Relaxed structures from a DFT study of an O vacancy in amorphous In-Ga-Zn oxide (In:Ga:Zn = 1:1:2)

They can include metastable forms and reference structures, such as a clean host or a free molecule. Learned potentials proposed many of the starting structures, and made any amorphous part.

A periodic cell (Ga18In18O89Zn36, charge +2), relaxed in r2SCAN:
161
Lattice="12.9094 0 0 0 12.9094 0 0 0 12.9094" pbc="T T T"
Ga 9.465 0.095 0.016
Ga 7.443 2.727 -0.001
O 4.296 3.536 0.149
O 6.007 6.027 0.087
O 12.182 7.218 0.069
O 7.388 8.924 0.09
O 6.326 1.339 0.257
Ga 9.164 8.462 0.328
O 2.404 7.393 0.39
O 2.724 10.443 0.421
Ga 3.55 8.824 0.594
Zn 3.846 11.961 0.578
In 10.939 5.626 0.726
O 0.688 0.422 0.848
O 5.762 11.624 0.778
O 1.109 4.538 0.851
O 9.183 6.721 0.914
Ga 12.027 8.839 0.975
Zn 12.286 11.953 1.106
Zn 7.533 5.849 1.21
O 3.494 0.887 1.285
O 11.01 3.564 1.255
Zn 6.277 9.837 1.413
O 7.728 3.798 1.507
O 10.307 9.277 1.521
O 9.042 12.343 1.634
In 3.017 4.011 1.762
In 1.097 6.597 1.801
Zn 5.206 1.624 1.899
Zn 9.451 2.843 2.029
O 4.732 8.763 1.985
Zn 7.135 12.375 2.062
Ga 1.839 0.861 2.174
O 0.351 8.537 2.276
O 12.189 5.736 2.549
In 12.637 3.466 2.551
O 3.017 5.902 2.724
O 1.665 2.634 2.783
O 4.689 3.303 2.886
O 7.353 10.544 2.896
O 11.948 11.283 2.883
O 6.707 6.149 3.032
In 9.483 10.543 3.001
Zn 6.508 4.216 3.068
O 6.414 0.843 3.174
In 4.861 7.203 3.336
Zn 0.379 10.027 3.388
O 2.105 12.615 3.592
O 12.103 1.381 3.654
O 9.069 2.405 3.838
Ga 11.577 12.6 4.161
Zn 8.036 7.155 4.251
O 9.256 8.777 4.268
Ga 7.438 1.774 4.385
O 9.868 12.009 4.451
O 11.826 3.951 4.579
Zn 2.505 5.668 4.649
In 11.773 6.105 4.646
Zn 6.516 10.118 4.565
Zn 2.992 11.146 4.58
O 9.518 5.844 4.695
Ga 4.662 3.05 4.767
O 6.499 3.336 4.815
Zn 9.681 3.902 4.845
O 0.881 6.709 4.804
O 6.2 8.21 4.767
O 1.441 9.98 4.902
O 4.882 11.222 4.947
Zn 2.473 0.86 5.04
O 3.666 7.234 5.096
O 4.323 1.343 5.382
O 3.309 4.103 5.359
In 12.432 2.205 5.542
Zn 1.904 8.162 5.638
Ga 5.495 12.843 5.627
O 7.235 0.555 5.758
O 12.407 12.531 5.85
Zn 8.757 12.259 5.962
Ga 9.033 9.05 6.062
O 7.805 10.491 6.123
O 1.473 1.967 6.218
Zn 0.704 11.066 6.422
In 5.014 8.025 6.521
O 11.22 6.509 6.648
O 2.522 12.015 6.594
O 9.226 4.103 6.746
O 8.261 7.486 6.717
Ga 9.424 5.995 6.809
Zn 2.284 3.679 6.879
O 3.069 9.211 6.939
O 10.521 9.404 7.105
O 11.35 2.193 7.324
Ga 3.879 10.915 7.442
Zn 11.458 0.211 7.497
O 5.309 12.269 7.451
Zn 1.759 0.629 7.682
O 9.634 12.642 7.658
O 5.788 6.573 7.835
Zn 6.848 10.892 7.807
O 0.974 7.263 7.89
In 11.936 8.046 7.857
O 5.395 9.644 7.864
Ga 9.974 3.179 8.106
O 0.277 10.115 8.113
O 3.161 4.964 8.229
Zn 10.105 10.706 8.373
O 1.197 3.549 8.529
Zn 5.127 0.904 8.629
Zn 7.503 7.164 8.636
O 0.101 0.489 8.655
Zn 1.239 5.554 8.792
O 9.043 5.987 8.764
In 1.946 8.931 8.771
Ga 4.459 6.022 8.902
O 3.13 0.88 9.041
O 5.171 2.823 8.955
O 8.268 10.846 9.076
Zn 12.675 2.452 9.155
O 11.083 4.043 9.324
O 3.283 10.789 9.311
O 3.617 7.663 9.39
Zn 12.87 11.596 9.45
O 9.059 2.251 9.537
In 8.703 0.044 9.552
In 3.206 3.191 9.554
O 11.525 7.212 9.748
Zn 6.904 2.672 9.834
O 6.698 0.695 9.876
Ga 10.447 5.745 9.909
O 10.989 11.505 9.855
In 4.938 9.298 9.96
O 6.853 8.158 10.198
Ga 2.892 12.402 10.27
O 4.307 5.342 10.671
O 1.175 5.703 10.803
O 1.368 8.671 10.82
O 6.017 10.805 10.811
In 7.906 9.958 10.958
O 1.189 12.053 10.965
Zn 12.83 7.325 11.143
O 12.416 2.422 11.183
O 2.255 2.648 11.282
In 10.418 3.018 11.262
In 2.843 6.961 11.309
O 6.881 3.715 11.465
O 4.023 0.021 11.626
Zn 10.98 10.784 11.623
O 8.425 12.235 11.58
O 10.332 5.065 11.66
O 9.74 9.274 11.663
In 6.197 12.625 11.774
Zn 0.121 0.724 11.913
Zn 0.978 3.982 11.857
O 4.431 8.41 11.885
Ga 5.348 4.636 12.031
Zn 6.258 7.607 12.012
Zn 1.345 10.28 11.98
Zn 3.546 1.803 12.405
O 11.213 12.658 12.493
O 9.175 1.989 12.697
O 12.491 10.274 12.834

A periodic cell (Ga18In18O89Zn36, charge +2), relaxed in HSE06:
161
Lattice="12.9094 0 0 0 12.9094 0 0 0 12.9094" pbc="T T T"
Ga 9.457 0.099 0.011
O 6.033 6.03 0.078
O 12.172 7.21 0.072
O 7.387 8.92 0.093
O 6.309 1.355 0.221
O 4.286 3.562 0.156
Ga 9.158 8.463 0.332
O 2.412 7.397 0.381
O 2.735 10.441 0.423
Ga 3.554 8.824 0.591
Zn 3.851 11.968 0.566
In 10.938 5.624 0.728
O 1.122 4.55 0.849
O 5.767 11.636 0.773
O 0.68 0.409 0.851
O 9.193 6.72 0.904
Ga 12.017 8.828 0.981
Zn 12.276 11.942 1.114
Zn 7.541 5.853 1.217
O 3.487 0.897 1.27
O 11.009 3.587 1.292
Zn 6.28 9.848 1.409
O 7.717 3.795 1.5
O 10.3 9.274 1.529
O 9.038 12.333 1.62
In 3.015 4.022 1.767
In 1.101 6.592 1.771
Zn 5.201 1.635 1.884
Zn 9.438 2.855 2.031
O 4.739 8.755 1.976
Zn 7.138 12.376 2.066
Ga 1.835 0.87 2.158
O 0.348 8.515 2.269
In 12.637 3.493 2.563
O 12.213 5.736 2.557
O 3.007 5.909 2.712
O 1.646 2.643 2.756
O 4.677 3.31 2.89
O 7.354 10.546 2.898
O 11.961 11.277 2.896
O 6.703 6.157 3.041
In 9.472 10.539 3.003
O 6.437 0.88 3.139
Zn 6.494 4.223 3.061
In 4.881 7.225 3.342
Zn 0.38 10.003 3.378
O 2.128 12.646 3.582
O 12.086 1.372 3.686
O 9.058 2.428 3.845
Ga 11.579 12.584 4.173
Zn 8.05 7.148 4.277
O 9.25 8.787 4.276
Ga 7.432 1.786 4.381
O 9.868 11.996 4.444
O 11.853 3.95 4.587
Zn 2.515 5.684 4.632
Zn 6.527 10.121 4.574
Zn 3.001 11.172 4.57
O 9.549 5.845 4.698
In 11.794 6.094 4.66
Ga 4.662 3.062 4.769
O 6.492 3.345 4.812
O 6.19 8.219 4.785
Zn 9.689 3.906 4.862
O 0.881 6.703 4.854
O 1.461 9.986 4.878
O 4.895 11.24 4.93
Zn 2.481 0.893 5.024
O 3.682 7.244 5.079
O 4.333 1.353 5.376
O 3.303 4.107 5.357
In 12.427 2.201 5.544
Zn 1.922 8.179 5.606
Ga 5.489 12.846 5.637
O 7.231 0.549 5.733
O 12.398 12.498 5.859
Zn 8.759 12.26 5.959
Ga 9.046 9.043 6.07
O 7.821 10.485 6.136
O 1.462 1.967 6.211
Zn 0.715 11.047 6.413
In 5.005 8.027 6.522
O 11.225 6.512 6.65
O 2.53 12.004 6.588
O 8.27 7.47 6.7
O 9.234 4.105 6.76
Ga 9.44 5.992 6.816
Zn 2.278 3.684 6.873
O 3.07 9.201 6.943
O 10.511 9.377 7.143
O 11.347 2.188 7.313
O 5.304 12.263 7.447
Zn 11.454 0.206 7.494
Ga 3.871 10.909 7.452
Zn 1.755 0.615 7.666
O 9.626 12.638 7.671
O 5.764 6.581 7.833
Zn 6.846 10.877 7.802
O 0.952 7.254 7.941
In 11.928 8.025 7.879
O 5.385 9.642 7.864
Ga 9.98 3.171 8.109
O 0.295 10.098 8.101
O 3.161 4.954 8.251
Zn 10.086 10.7 8.392
O 1.204 3.533 8.527
O 0.104 0.473 8.643
Zn 5.115 0.894 8.634
Zn 7.491 7.146 8.628
Zn 1.242 5.541 8.812
O 9.043 5.992 8.768
In 1.943 8.916 8.768
O 5.15 2.817 8.945
Ga 4.448 6.028 8.913
O 3.12 0.866 9.037
O 8.252 10.858 9.091
Zn 12.689 2.428 9.162
O 11.071 4.041 9.329
O 3.289 10.787 9.312
O 3.617 7.675 9.394
Zn 12.886 11.577 9.437
In 8.677 0.053 9.543
O 9.069 2.239 9.533
In 3.194 3.168 9.533
Zn 6.877 2.68 9.832
O 11.506 7.204 9.765
O 6.688 0.703 9.873
Ga 10.434 5.737 9.921
O 11.018 11.469 9.853
In 4.941 9.304 9.959
O 6.851 8.167 10.189
Ga 2.89 12.396 10.271
O 4.325 5.389 10.687
O 1.192 5.714 10.814
O 1.371 8.672 10.818
O 6.02 10.799 10.823
In 7.898 9.952 10.955
O 1.195 12.04 10.961
Zn 12.833 7.324 11.141
O 12.396 2.392 11.171
In 10.418 3.009 11.246
O 2.276 2.665 11.271
In 2.847 6.98 11.305
O 6.867 3.715 11.461
O 4.029 0.022 11.614
Zn 10.98 10.775 11.624
O 8.422 12.261 11.566
O 10.334 5.042 11.666
O 9.717 9.285 11.673
In 6.199 12.623 11.77
Zn 0.089 0.703 11.922
Zn 1.022 4.001 11.862
O 4.428 8.422 11.879
Ga 5.346 4.65 12.037
Zn 6.252 7.616 12.007
Zn 1.343 10.276 11.992
Zn 3.566 1.815 12.395
O 11.2 12.643 12.503
O 9.178 1.997 12.694
O 12.486 10.259 12.844
Ga 7.443 2.729 12.897

A periodic cell (Ga18In18O89Zn36, charge +2), relaxed in r2SCAN:
161
Lattice="12.9094 0 0 0 12.9094 0 0 0 12.9094" pbc="T T T"
Ga 9.368 0.022 0.034
O 6.08 1.428 0.089
O 9.004 1.928 0.082
O 5.995 6.04 0.124
O 7.423 8.902 0.114
O 4.314 3.619 0.193
Ga 9.202 8.39 0.297
O 2.672 10.43 0.425
O 2.338 7.357 0.501
Zn 3.89 11.876 0.524
O 0.809 0.549 0.718
In 11.024 5.65 0.688
Ga 3.482 8.802 0.651
O 9.193 6.623 0.761
O 5.807 11.579 0.772
Zn 12.231 12.249 0.91
O 1.149 4.32 0.967
Ga 12.038 8.945 0.952
Zn 7.551 5.821 1.198
O 3.617 0.793 1.264
O 11.057 3.476 1.328
Zn 6.282 9.773 1.432
O 7.67 3.799 1.499
O 10.296 9.22 1.53
O 9.012 12.088 1.568
In 3.079 4.001 1.824
Zn 5.236 1.587 1.955
O 4.708 8.748 2.01
Ga 1.96 0.781 2.073
Zn 9.373 2.812 2.057
Zn 7.147 12.236 2.106
In 1.172 6.768 2.166
O 0.411 8.743 2.21
O 12.208 5.82 2.429
In 12.813 3.404 2.545
O 12.009 11.479 2.698
O 3.1 5.875 2.79
O 1.88 2.48 2.924
O 4.744 3.273 2.945
O 6.594 0.871 3.033
Zn 6.502 4.206 3.047
O 6.737 6.14 3.031
O 7.33 10.441 2.96
In 9.474 10.464 3.014
Zn 0.484 10.314 3.259
In 4.903 7.188 3.365
O 12.067 1.478 3.611
O 2.07 12.653 3.582
O 9.083 2.421 3.891
Zn 8.139 7.118 4.142
Ga 11.584 12.658 4.082
O 9.59 5.76 4.25
O 9.299 8.718 4.333
Ga 7.479 1.693 4.388
O 9.88 11.999 4.382
O 12.587 4.115 4.534
In 11.729 6.04 4.535
O 0.923 6.815 4.513
Zn 6.478 10.072 4.635
Zn 2.403 1.335 4.667
Zn 2.502 5.631 4.71
Zn 2.954 11.335 4.682
Ga 4.747 3.071 4.839
O 6.599 3.317 4.831
O 6.225 8.153 4.822
O 1.447 10.039 4.828
Zn 9.103 4.048 4.863
O 4.87 11.209 4.986
O 3.682 7.187 5.113
O 4.314 1.335 5.297
O 3.335 4.07 5.403
Zn 1.98 8.254 5.448
In 12.383 2.325 5.495
O 7.214 0.461 5.72
Ga 5.44 12.824 5.69
O 12.408 12.464 5.759
Zn 8.78 12.178 5.926
Ga 9.027 8.948 6.133
O 7.829 10.413 6.147
O 1.431 1.985 6.18
Zn 0.673 11.018 6.404
O 11.159 6.438 6.553
In 5.021 7.942 6.559
O 2.511 11.922 6.657
O 10.903 2.049 6.84
O 9.05 4.22 6.755
O 8.286 7.392 6.848
Zn 2.241 3.656 6.906
O 3.055 9.131 6.927
Ga 9.456 5.975 7.127
O 10.501 9.27 7.221
Zn 11.416 0.221 7.333
Ga 3.872 10.83 7.429
O 5.302 12.221 7.484
Zn 1.723 0.598 7.56
O 9.649 12.489 7.634
Zn 6.848 10.827 7.81
O 5.771 6.51 7.91
O 0.943 7.192 7.916
In 11.901 7.878 7.889
O 5.394 9.582 7.863
Ga 9.815 3.04 7.955
O 0.282 10.154 8.138
O 3.115 4.93 8.247
Zn 10.128 10.672 8.404
O 0.001 0.62 8.551
Zn 5.096 0.87 8.643
O 1.188 3.488 8.599
Zn 7.484 7.042 8.767
In 1.899 8.896 8.753
O 5.117 2.795 8.927
Zn 1.212 5.505 8.87
Ga 4.398 5.987 8.942
O 3.082 0.833 8.984
O 9.079 5.889 8.989
O 8.706 2.147 9.119
O 11.093 3.816 9.05
O 8.258 10.803 9.092
Zn 12.572 2.499 9.248
O 3.309 10.693 9.302
O 3.563 7.636 9.422
Zn 12.87 11.728 9.396
In 8.598 0.039 9.454
In 3.159 3.09 9.546
Zn 6.892 2.677 9.735
O 11.612 6.842 9.713
O 6.602 0.641 9.908
O 11.024 11.493 9.887
Ga 10.554 5.338 9.997
In 4.912 9.232 9.968
O 6.815 8.105 10.246
Ga 2.983 12.32 10.187
O 4.256 5.344 10.706
O 1.316 8.668 10.838
O 5.992 10.722 10.841
O 1.222 5.654 10.889
O 1.266 12.084 10.885
In 7.884 9.914 10.961
Zn 12.809 7.279 11.137
O 12.721 2.518 11.256
O 2.415 2.474 11.392
O 6.836 3.724 11.413
In 2.812 6.968 11.384
Zn 11.026 10.527 11.458
O 8.416 12.218 11.533
O 9.714 9.159 11.593
O 4.043 12.832 11.591
Zn 0.975 1.004 11.75
O 10.654 4.675 11.74
In 6.207 12.562 11.758
Zn 1.13 3.961 11.931
O 4.375 8.393 11.94
Ga 5.349 4.679 12.024
Zn 1.307 10.32 11.952
Zn 6.225 7.628 12.075
In 10.948 2.582 12.273
Zn 3.957 1.789 12.412
O 11.117 0.386 12.589
O 12.403 10.448 12.792
Ga 7.334 2.747 12.883
O 12.003 7.387 12.871

A periodic cell (Ga18In18O89Zn36, charge +2), relaxed in HSE06:
161
Lattice="12.9094 0 0 0 12.9094 0 0 0 12.9094" pbc="T T T"
Ga 9.363 0.039 0.028
O 6.083 1.43 0.078
O 9.007 1.945 0.083
O 6.023 6.038 0.108
O 7.419 8.893 0.115
O 4.308 3.632 0.196
Ga 9.194 8.389 0.301
O 2.683 10.426 0.429
O 2.337 7.362 0.503
Zn 3.897 11.882 0.516
O 0.816 0.544 0.725
In 11.026 5.658 0.696
Ga 3.485 8.8 0.652
O 9.204 6.63 0.787
O 5.814 11.586 0.764
Zn 12.23 12.254 0.911
O 1.158 4.3 0.972
Ga 12.025 8.942 0.954
Zn 7.557 5.817 1.196
O 3.616 0.799 1.259
O 11.065 3.483 1.337
Zn 6.285 9.783 1.426
O 7.657 3.799 1.497
O 10.284 9.229 1.531
O 9.01 12.089 1.552
In 3.081 4.009 1.824
Zn 5.232 1.597 1.949
O 4.716 8.738 2.003
Ga 1.966 0.789 2.074
Zn 9.367 2.821 2.053
Zn 7.149 12.245 2.102
In 1.18 6.771 2.169
O 0.399 8.727 2.204
O 12.228 5.822 2.417
In 12.821 3.407 2.54
O 12.031 11.484 2.702
O 3.102 5.882 2.778
O 1.879 2.487 2.917
O 4.736 3.284 2.948
O 6.602 0.891 3.017
Zn 6.493 4.218 3.047
O 6.74 6.155 3.041
O 7.333 10.447 2.956
In 9.46 10.468 3.008
Zn 0.486 10.295 3.25
In 4.921 7.215 3.38
O 12.064 1.471 3.621
O 2.095 12.67 3.579
O 9.069 2.433 3.887
Zn 8.191 7.098 4.112
Ga 11.59 12.648 4.084
O 9.634 5.741 4.224
O 9.292 8.722 4.334
Ga 7.469 1.705 4.382
O 9.89 11.98 4.375
O 12.575 4.102 4.518
In 11.75 6.027 4.53
O 0.92 6.809 4.512
Zn 6.487 10.077 4.636
Zn 2.411 1.348 4.665
Zn 2.524 5.641 4.693
Zn 2.963 11.343 4.678
Ga 4.745 3.08 4.841
O 6.589 3.323 4.827
O 6.193 8.175 4.844
O 1.457 10.04 4.817
Zn 9.135 4.043 4.875
O 4.882 11.228 4.961
O 3.683 7.199 5.102
O 4.322 1.346 5.297
O 3.338 4.079 5.412
Zn 1.986 8.262 5.432
In 12.386 2.32 5.483
O 7.214 0.458 5.698
Ga 5.439 12.828 5.685
O 12.4 12.451 5.761
Zn 8.784 12.178 5.919
Ga 9.034 8.934 6.135
O 1.422 1.989 6.174
O 7.846 10.405 6.153
Zn 0.683 11.013 6.398
O 11.157 6.421 6.546
In 5.002 7.953 6.565
O 2.518 11.922 6.654
O 10.921 2.064 6.838
O 9.057 4.216 6.761
O 8.298 7.376 6.844
Zn 2.239 3.657 6.906
O 3.054 9.13 6.934
Ga 9.46 5.964 7.14
O 10.497 9.237 7.247
Zn 11.413 0.229 7.329
Ga 3.864 10.833 7.442
O 5.299 12.218 7.471
Zn 1.711 0.597 7.554
O 9.647 12.486 7.64
Zn 6.845 10.812 7.8
O 5.742 6.524 7.908
O 0.921 7.193 7.946
In 11.882 7.836 7.9
O 5.381 9.586 7.869
Ga 9.812 3.028 7.955
O 0.31 10.166 8.136
O 3.116 4.918 8.277
Zn 10.117 10.667 8.407
O 12.905 0.616 8.553
Zn 5.09 0.86 8.641
O 1.192 3.479 8.599
Zn 7.469 7.03 8.758
In 1.887 8.894 8.752
O 5.098 2.786 8.928
Zn 1.227 5.501 8.892
O 3.076 0.82 8.981
O 9.072 5.881 8.996
Ga 4.385 5.998 8.957
O 8.685 2.129 9.09
O 11.068 3.796 9.075
O 8.246 10.811 9.099
Zn 12.572 2.499 9.259
O 3.315 10.696 9.309
In 8.576 0.039 9.443
O 3.552 7.651 9.427
Zn 12.88 11.725 9.397
In 3.146 3.059 9.531
Zn 6.879 2.675 9.729
O 11.594 6.823 9.723
O 6.592 0.634 9.904
O 11.046 11.452 9.886
Ga 10.538 5.323 10.012
In 4.909 9.238 9.968
O 6.807 8.11 10.235
Ga 2.982 12.318 10.192
O 4.274 5.4 10.728
O 1.31 8.668 10.837
O 1.234 5.662 10.903
O 5.996 10.71 10.857
O 1.274 12.084 10.891
In 7.875 9.901 10.95
Zn 12.806 7.27 11.138
O 12.72 2.521 11.271
O 2.427 2.473 11.38
O 6.821 3.715 11.412
In 2.807 6.987 11.386
Zn 11.025 10.495 11.454
O 8.418 12.247 11.521
O 9.689 9.157 11.597
O 4.053 12.829 11.583
Zn 0.975 1.006 11.761
O 10.646 4.672 11.759
In 6.21 12.558 11.752
Zn 1.145 3.959 11.935
O 4.367 8.399 11.937
Ga 5.347 4.684 12.027
Zn 1.306 10.318 11.965
Zn 6.213 7.633 12.068
In 10.961 2.59 12.296
Zn 3.966 1.793 12.411
O 11.112 0.411 12.61
O 12.396 10.439 12.797
Ga 7.333 2.749 12.88
O 11.977 7.394 12.865

A periodic cell (Ga18In18O89Zn36, charge +2), relaxed in r2SCAN:
161
Lattice="12.9094 0 0 0 12.9094 0 0 0 12.9094" pbc="T T T"
Ga 9.348 0.097 0.137
Ga 7.248 2.807 0.124
O 7.462 8.959 0.075
O 6.011 1.482 0.156
O 8.928 1.998 0.179
O 4.206 3.759 0.24
Ga 9.215 8.37 0.244
O 6.111 6.131 0.258
O 2.701 10.457 0.383
O 0.349 4.864 0.512
In 11.095 5.669 0.481
O 2.635 7.253 0.533
Zn 3.901 11.915 0.488
O 0.902 0.363 0.598
O 9.227 6.593 0.607
Ga 3.55 8.863 0.63
O 5.854 11.695 0.819
Ga 12.033 9.069 0.909
Zn 12.217 12.295 0.944
O 3.606 0.778 1.259
O 10.954 3.593 1.355
Zn 7.652 5.868 1.383
Zn 6.354 9.883 1.367
In 0.884 6.786 1.528
O 10.29 9.198 1.495
O 9.045 12.093 1.647
O 7.459 3.843 1.683
Ga 1.927 0.91 1.987
Zn 5.247 1.394 2.047
In 3.191 4.127 1.998
O 4.777 8.906 1.981
Zn 9.259 3.014 2.073
O 0.494 8.806 2.075
Zn 7.213 12.262 2.242
O 1.625 2.703 2.295
In 12.867 3.955 2.444
O 11.889 6.206 2.448
O 11.973 11.375 2.676
O 1.686 5.388 2.936
O 7.352 10.398 2.998
In 9.478 10.37 3.019
O 4.572 2.897 3.081
O 4.454 5.479 3.053
O 6.641 0.873 3.216
Zn 6.145 4.424 3.213
O 7.047 6.285 3.214
Zn 0.611 10.335 3.201
In 5.076 7.396 3.322
O 1.891 12.791 3.508
O 11.962 1.315 3.744
O 9.073 2.57 3.917
Ga 11.492 12.463 4.103
O 12.133 4.258 4.387
Zn 2.914 5.627 4.447
O 9.383 8.624 4.386
Ga 7.48 1.886 4.486
In 11.828 6.357 4.498
Zn 7.854 7.393 4.512
O 9.823 11.852 4.453
Zn 0.823 0.961 4.677
O 1.647 10.222 4.731
Zn 6.473 10.222 4.702
Zn 3.016 11.695 4.675
In 10.916 2.722 4.876
Ga 4.438 2.837 4.918
O 6.075 8.323 4.934
O 6.348 3.355 5.043
O 3.484 7.369 4.978
O 4.941 11.405 4.951
O 3.263 4.103 5.516
O 0.047 7.737 5.486
Zn 1.865 8.406 5.467
O 12.502 12.335 5.679
Ga 5.584 0 5.801
O 7.351 0.644 5.866
O 4.366 1.328 5.864
Zn 8.817 12.231 6.037
O 1.194 1.932 6.178
Ga 9.122 8.978 6.182
O 7.892 10.414 6.181
O 10.845 6.153 6.367
Zn 0.813 10.967 6.398
O 8.213 7.324 6.599
In 4.802 7.98 6.6
O 10.65 2.036 6.738
Zn 1.902 3.57 6.691
O 2.593 11.972 6.693
O 8.58 4.067 6.942
Zn 6.674 3.608 6.981
O 3.035 9.222 6.965
Ga 9.215 5.822 7.105
Zn 11.605 0.385 7.166
O 10.534 9.121 7.322
Zn 1.876 0.707 7.463
In 12.002 7.603 7.487
Ga 3.943 10.896 7.455
O 5.456 12.185 7.558
O 9.869 12.468 7.632
O 5.765 6.473 7.811
O 5.425 9.582 7.865
Zn 6.925 10.794 7.883
Ga 9.73 2.99 7.997
O 1.049 7.22 8.039
O 0.353 10.332 8.171
O 3.303 4.826 8.417
Zn 10.335 10.658 8.381
O 0.076 0.741 8.512
Zn 5.339 0.977 8.535
O 5.77 2.915 8.475
O 1.154 3.592 8.506
O 11.079 3.927 8.829
Zn 1.369 5.536 8.83
Zn 7.409 7.089 8.766
In 1.874 8.999 8.791
O 3.297 0.991 8.941
O 8.979 5.947 8.956
Ga 4.489 6.034 9.03
Zn 12.527 2.586 9.147
O 8.397 10.797 9.095
O 3.376 10.8 9.316
O 8.956 2.089 9.391
O 3.622 7.705 9.368
Zn 12.887 11.886 9.361
In 3.045 3.063 9.455
O 11.614 6.845 9.539
In 8.837 12.885 9.536
O 6.721 0.692 9.936
Zn 7.113 2.658 9.924
Ga 10.542 5.385 9.874
O 11.019 11.645 9.915
In 4.934 9.328 9.979
O 6.818 8.155 10.234
Ga 3.066 12.443 10.162
O 4.46 5.599 10.827
O 1.302 5.759 10.807
O 6.06 10.806 10.825
O 1.334 12.193 10.81
Zn 12.813 7.345 10.941
O 1.367 8.743 10.873
In 7.928 9.949 10.964
O 12.656 2.545 11.174
In 2.873 7.06 11.346
O 2.399 2.571 11.361
Zn 11.003 10.587 11.425
O 6.784 3.743 11.519
O 4.092 0.029 11.585
O 10.582 4.667 11.588
O 9.767 9.155 11.56
O 8.469 12.227 11.615
Zn 0.922 1.065 11.723
Zn 1.003 4.058 11.779
In 6.252 12.64 11.774
O 4.443 8.496 11.918
Zn 1.315 10.461 11.931
Zn 6.252 7.64 12.073
Ga 5.375 4.796 12.184
In 10.911 2.64 12.305
Zn 3.924 1.889 12.488
O 11.089 0.503 12.692
O 12.39 10.546 12.74
O 12.188 7.48 12.813

A periodic cell (Ga18In18O89Zn36, charge +2), relaxed in HSE06:
161
Lattice="12.9094 0 0 0 12.9094 0 0 0 12.9094" pbc="T T T"
Ga 9.347 0.109 0.131
O 6.015 1.484 0.142
Ga 7.251 2.808 0.119
O 7.457 8.953 0.077
O 8.931 2.009 0.178
O 4.197 3.775 0.24
O 6.13 6.126 0.25
Ga 9.207 8.372 0.247
O 2.704 10.461 0.395
O 0.338 4.88 0.515
In 11.093 5.673 0.493
O 2.611 7.274 0.524
Zn 3.905 11.926 0.483
O 0.898 0.377 0.612
O 9.241 6.602 0.63
Ga 3.544 8.867 0.638
O 5.856 11.696 0.803
Ga 12.021 9.066 0.914
Zn 12.217 12.298 0.945
O 3.602 0.789 1.254
O 10.961 3.6 1.361
Zn 7.655 5.874 1.384
Zn 6.343 9.883 1.364
In 0.88 6.783 1.527
O 10.28 9.208 1.493
O 9.048 12.089 1.629
O 7.46 3.846 1.674
Ga 1.931 0.924 1.99
Zn 5.242 1.414 2.037
In 3.196 4.129 2.002
O 4.777 8.883 1.981
Zn 9.256 3.017 2.07
O 0.478 8.786 2.075
Zn 7.215 12.263 2.22
O 1.622 2.72 2.275
In 12.875 3.971 2.438
O 11.9 6.19 2.467
O 11.999 11.374 2.677
O 1.698 5.393 2.923
O 4.455 5.486 3.048
O 7.345 10.406 2.989
In 9.455 10.365 3.011
O 4.558 2.904 3.086
O 6.673 0.905 3.158
Zn 6.149 4.433 3.211
O 7.038 6.294 3.215
Zn 0.617 10.312 3.196
In 5.077 7.395 3.334
O 1.915 12.813 3.511
O 11.945 1.289 3.756
O 9.079 2.578 3.918
Ga 11.491 12.436 4.103
O 12.14 4.232 4.381
Zn 2.929 5.627 4.442
O 9.361 8.637 4.378
O 9.827 11.824 4.443
Ga 7.482 1.882 4.461
In 11.86 6.322 4.513
Zn 7.846 7.389 4.522
Zn 0.804 0.939 4.677
O 1.651 10.214 4.728
Zn 6.476 10.218 4.697
Zn 3.024 11.687 4.67
In 10.915 2.706 4.863
Ga 4.44 2.847 4.921
O 6.063 8.324 4.942
O 4.957 11.426 4.912
O 6.357 3.351 5.023
O 3.496 7.366 4.989
O 3.264 4.107 5.523
O 0.065 7.694 5.498
Zn 1.874 8.403 5.469
O 12.494 12.321 5.681
O 7.35 0.628 5.822
Ga 5.582 12.906 5.797
O 4.396 1.345 5.867
Zn 8.817 12.219 6.025
O 1.215 1.907 6.169
Ga 9.13 8.971 6.174
O 7.896 10.403 6.187
O 10.852 6.15 6.364
Zn 0.824 10.967 6.396
O 8.229 7.313 6.588
In 4.801 7.99 6.606
O 10.671 2.05 6.731
Zn 1.874 3.559 6.66
O 2.608 11.965 6.689
O 8.601 4.07 6.94
Zn 6.706 3.589 6.954
O 3.039 9.218 6.978
Ga 9.226 5.821 7.109
Zn 11.595 0.382 7.166
O 10.538 9.11 7.317
Zn 1.871 0.69 7.466
In 11.995 7.588 7.488
Ga 3.938 10.895 7.477
O 5.453 12.183 7.546
O 9.854 12.467 7.633
O 5.742 6.502 7.828
O 5.413 9.586 7.876
Zn 6.921 10.785 7.878
Ga 9.736 2.982 7.991
O 1.028 7.227 8.06
O 0.383 10.342 8.173
O 5.811 2.903 8.446
Zn 10.313 10.653 8.381
O 0.07 0.739 8.513
Zn 5.34 0.984 8.522
O 1.145 3.602 8.484
O 3.312 4.812 8.479
O 11.062 3.918 8.848
Zn 1.383 5.544 8.845
Zn 7.402 7.075 8.782
In 1.867 8.995 8.794
O 3.292 0.996 8.948
O 8.979 5.945 8.955
Ga 4.482 6.048 9.052
O 8.384 10.802 9.107
Zn 12.525 2.589 9.153
O 3.384 10.809 9.328
O 8.949 2.068 9.363
O 3.61 7.719 9.382
Zn 12.89 11.885 9.369
In 2.989 3.044 9.451
O 11.605 6.834 9.542
In 8.817 12.882 9.531
O 6.716 0.684 9.934
Zn 7.115 2.654 9.913
Ga 10.535 5.379 9.885
O 11.03 11.615 9.909
In 4.931 9.333 9.987
O 6.811 8.163 10.235
Ga 3.067 12.448 10.17
O 1.314 5.767 10.819
O 6.064 10.799 10.835
O 1.341 12.199 10.817
O 4.491 5.667 10.855
Zn 12.811 7.339 10.945
O 1.36 8.747 10.869
In 7.918 9.94 10.963
O 12.652 2.554 11.187
O 2.397 2.576 11.361
In 2.869 7.08 11.352
Zn 11 10.568 11.424
O 6.77 3.734 11.517
O 4.099 0.031 11.581
O 10.58 4.669 11.603
O 9.745 9.156 11.564
O 8.471 12.248 11.607
Zn 0.918 1.07 11.737
Zn 0.999 4.068 11.788
In 6.252 12.639 11.765
O 4.431 8.514 11.924
Zn 1.315 10.46 11.942
Zn 6.232 7.645 12.075
Ga 5.376 4.801 12.187
In 10.921 2.651 12.326
Zn 3.93 1.896 12.486
O 11.086 0.524 12.705
O 12.384 10.537 12.743
O 12.173 7.477 12.821
